Relaxed structures from a DFT study of MoF6 adsorbed on 4H-SiC(0001), with one H on each top Si atom

They can include metastable forms and reference structures, such as a clean host or a free molecule. Learned potentials proposed many of the starting structures, and made any amorphous part.

A slab (C48F6H24MoSi48), relaxed in r2SCAN+rVV10 with the first 36 atoms held:
127
Lattice="10.6518 0 0 -5.3259 9.2248 0 0 0 32" pbc="T T F"
H 0 0 5
H 5.326 0 5
H 2.663 1.537 5
H 7.989 1.537 5
H 0 3.075 5
H 5.326 3.075 5
H -2.663 4.612 5
H 2.663 4.612 5
H 0 6.15 5
H 5.326 6.15 5
H -2.663 7.687 5
H 2.663 7.687 5
C 0 0 6.098
C 5.326 0 6.098
C 2.663 1.537 6.098
C 7.989 1.537 6.098
C 0 3.075 6.098
C 5.326 3.075 6.098
C -2.663 4.612 6.098
C 2.663 4.612 6.098
C 0 6.15 6.098
C 5.326 6.15 6.098
C -2.663 7.687 6.098
C 2.663 7.687 6.098
Si 3.551 0 6.729
Si 8.877 0 6.729
Si 0.888 1.537 6.729
Si 6.213 1.537 6.729
Si -1.775 3.075 6.729
Si 3.551 3.075 6.729
Si 0.888 4.612 6.729
Si 6.213 4.612 6.729
Si -1.775 6.15 6.729
Si 3.551 6.15 6.729
Si -4.438 7.687 6.729
Si 0.888 7.687 6.729
C 3.551 0 8.617
C 8.877 0 8.617
C 0.888 1.537 8.617
C 6.214 1.537 8.617
C -1.775 3.075 8.617
C 3.551 3.075 8.617
C 0.888 4.612 8.617
C 6.214 4.612 8.617
C -1.775 6.15 8.617
C 3.551 6.15 8.617
C -4.438 7.687 8.617
C 0.888 7.687 8.617
Si 0 0 9.246
Si 5.326 0 9.246
Si 2.663 1.537 9.246
Si 7.989 1.537 9.246
Si 0 3.075 9.246
Si 5.326 3.075 9.246
Si -2.663 4.612 9.246
Si 2.663 4.612 9.246
Si 0 6.149 9.246
Si 5.326 6.15 9.246
Si -2.663 7.687 9.246
Si 2.663 7.687 9.246
C 0 0 11.129
C 5.326 -0.001 11.129
C 2.663 1.537 11.129
C 7.989 1.537 11.129
C 0 3.075 11.129
C 5.326 3.075 11.129
C -2.663 4.612 11.13
C 2.663 4.612 11.129
C 0 6.149 11.129
C 5.326 6.15 11.129
C -2.663 7.687 11.129
C 2.663 7.687 11.13
Si 1.775 -0.001 11.763
Si 7.101 0 11.765
Si -0.887 1.537 11.764
Si 4.439 1.537 11.763
Si 1.775 3.075 11.763
Si 7.101 3.075 11.765
Si -0.887 4.612 11.765
Si 4.439 4.612 11.764
Si -3.55 6.15 11.765
Si 1.776 6.15 11.765
Si -0.887 7.687 11.764
Si 4.439 7.687 11.765
C 1.775 -0.001 13.654
C 7.101 0 13.657
C -0.887 1.537 13.656
C 4.439 1.537 13.654
C 1.775 3.075 13.654
C 7.101 3.075 13.657
C -0.887 4.612 13.657
C 4.439 4.612 13.656
C -3.55 6.15 13.657
C 1.776 6.149 13.657
C -0.887 7.687 13.656
C 4.439 7.687 13.657
Si 0.001 0 14.274
Si 5.326 0 14.274
Si 2.663 1.537 14.265
Si 7.989 1.537 14.274
Si 0.001 3.074 14.274
Si 5.326 3.075 14.274
Si -2.663 4.612 14.274
Si 2.663 4.612 14.274
Si 0 6.15 14.274
Si 5.326 6.15 14.274
Si -2.662 7.688 14.274
Si 2.663 7.687 14.274
H 0.002 0.002 15.764
H 5.323 0 15.764
H 2.663 1.537 15.75
H 7.989 1.537 15.764
H 0.003 3.072 15.764
H 5.323 3.074 15.764
H -2.663 4.612 15.764
H 2.664 4.609 15.764
H 5.326 6.149 15.764
H 0 6.15 15.764
H -2.661 7.69 15.764
H 2.663 7.687 15.764
F 1.935 0.222 17.997
F 4.188 1.497 17.99
F 1.957 2.812 18.003
Mo 2.698 1.508 19.056
F 3.438 0.205 20.106
F 1.207 1.519 20.117
F 3.462 2.794 20.11

A slab (C48F6H24MoSi48), relaxed in r2SCAN+rVV10 with the first 36 atoms held:
127
Lattice="10.6518 0 0 -5.3259 9.2248 0 0 0 32" pbc="T T F"
H 0 0 5
H 5.326 0 5
H 2.663 1.537 5
H 7.989 1.537 5
H 0 3.075 5
H 5.326 3.075 5
H -2.663 4.612 5
H 2.663 4.612 5
H 0 6.15 5
H 5.326 6.15 5
H -2.663 7.687 5
H 2.663 7.687 5
C 0 0 6.098
C 5.326 0 6.098
C 2.663 1.537 6.098
C 7.989 1.537 6.098
C 0 3.075 6.098
C 5.326 3.075 6.098
C -2.663 4.612 6.098
C 2.663 4.612 6.098
C 0 6.15 6.098
C 5.326 6.15 6.098
C -2.663 7.687 6.098
C 2.663 7.687 6.098
Si 3.551 0 6.729
Si 8.877 0 6.729
Si 0.888 1.537 6.729
Si 6.213 1.537 6.729
Si -1.775 3.075 6.729
Si 3.551 3.075 6.729
Si 0.888 4.612 6.729
Si 6.213 4.612 6.729
Si -1.775 6.15 6.729
Si 3.551 6.15 6.729
Si -4.438 7.687 6.729
Si 0.888 7.687 6.729
C 3.551 0 8.617
C 8.877 0 8.617
C 0.888 1.537 8.617
C 6.214 1.537 8.617
C -1.775 3.075 8.617
C 3.551 3.075 8.617
C 0.888 4.612 8.617
C 6.214 4.612 8.617
C -1.775 6.15 8.617
C 3.551 6.15 8.617
C -4.438 7.687 8.617
C 0.888 7.687 8.617
Si 0 0 9.246
Si 5.326 0 9.246
Si 2.663 1.537 9.246
Si 7.989 1.537 9.245
Si 0 3.075 9.246
Si 5.326 3.075 9.246
Si -2.663 4.612 9.246
Si 2.663 4.612 9.246
Si 0 6.15 9.246
Si 5.326 6.15 9.246
Si -2.663 7.687 9.246
Si 2.663 7.687 9.246
C 0 0 11.129
C 5.326 0 11.129
C 2.663 1.537 11.129
C 7.989 1.537 11.128
C 0 3.075 11.128
C 5.326 3.075 11.128
C -2.663 4.612 11.128
C 2.663 4.612 11.128
C 0 6.15 11.129
C 5.326 6.15 11.129
C -2.663 7.687 11.13
C 2.663 7.687 11.129
Si 1.775 0 11.765
Si 7.101 -0.001 11.762
Si -0.887 1.538 11.762
Si 4.438 1.537 11.764
Si 1.776 3.075 11.764
Si 7.101 3.075 11.762
Si -0.888 4.612 11.764
Si 4.438 4.612 11.764
Si -3.55 6.149 11.765
Si 1.775 6.149 11.764
Si -0.887 7.687 11.765
Si 4.439 7.687 11.764
C 1.775 0 13.657
C 7.101 -0.001 13.654
C -0.887 1.538 13.653
C 4.438 1.537 13.655
C 1.776 3.075 13.655
C 7.101 3.075 13.653
C -0.888 4.612 13.655
C 4.438 4.613 13.655
C -3.55 6.149 13.657
C 1.775 6.149 13.655
C -0.887 7.688 13.657
C 4.439 7.687 13.655
Si -0.001 0 14.273
Si 5.327 0.001 14.273
Si 2.663 1.538 14.273
Si 7.989 1.538 14.265
Si 0.001 3.075 14.273
Si 5.325 3.075 14.273
Si -2.663 4.611 14.273
Si 2.663 4.612 14.272
Si 0 6.149 14.273
Si 5.326 6.15 14.273
Si -2.663 7.687 14.274
Si 2.663 7.687 14.273
H 5.331 0.003 15.764
H 10.646 0.003 15.764
H 2.664 1.539 15.763
H 7.989 1.538 15.751
H 0.002 3.076 15.761
H 5.324 3.076 15.761
H 2.663 4.612 15.762
H 7.99 4.606 15.764
H 0.001 6.149 15.763
H 5.326 6.15 15.763
H -2.663 7.687 15.764
H 2.663 7.686 15.762
F 7.771 0.105 18.033
F 9.38 2.131 18.023
F 6.819 2.513 18.018
Mo 7.988 1.589 19.084
F 9.16 0.67 20.147
F 6.598 1.043 20.14
F 8.203 3.075 20.129
